Relaxed crystal structures

Na3VO4 (R3c), relaxed in r2SCAN:
{"group": "R3c", "cell": {"a": 8.291, "c": 11.19}, "sites": [["Na", "18b", 0.2709, 0.0297, 0.1667], ["V", "6a", 0, 0, -0.0804], ["O", "6a", 0, 0, 0.0735], ["O", "18b", 0.2001, 0.1863, -0.1344]]}

NaAlO2 (P41212), relaxed in r2SCAN:
{"group": "P4_12_12", "cell": {"a": 5.308, "c": 7.055}, "sites": [["Na", "4a", 0.7932, 0.7932, 0], ["Al", "4a", 0.1908, 0.1908, 0], ["O", "8b", 0.3663, 0.2702, 0.7977]]}

Na8O3(O2) (P4/mmm), relaxed in r2SCAN:
{"group": "P4/mmm", "cell": {"a": 5.687, "c": 5.732}, "sites": [["Na", "8r", 0.2583, 0.2583, 0.263], ["O", "2g", 0, 0, 0.1312], ["O", "1c", 0.5, 0.5, 0], ["O", "2e", 0, 0.5, 0.5]]}

Na8O3(O2) (Cmmm), relaxed in r2SCAN:
{"group": "Cmmm", "cell": {"a": 8.356, "b": 7.557, "c": 5.685}, "sites": [["Na", "8o", 0.284, 0, 0.2621], ["Na", "8n", 0, 0.2275, 0.2473], ["O", "4g", 0.0895, 0, 0], ["O", "2b", 0.5, 0, 0], ["O", "4f", 0.25, 0.25, 0.5]]}

KNa3O2 (Pn-3m), relaxed in r2SCAN:
{"group": "Pn-3m", "origin": 1, "cell": {"a": 5.787}, "sites": [["K", "2a", 0, 0, 0], ["Na", "6d", 0, 0.5, 0.5], ["O", "4b", 0.25, 0.25, 0.25]]}

Na2O (Fm-3m), relaxed in PBEsol:
{"group": "Fm-3m", "cell": {"a": 5.522}, "sites": [["Na", "8c", 0.25, 0.25, 0.25], ["O", "4a", 0, 0, 0]]}
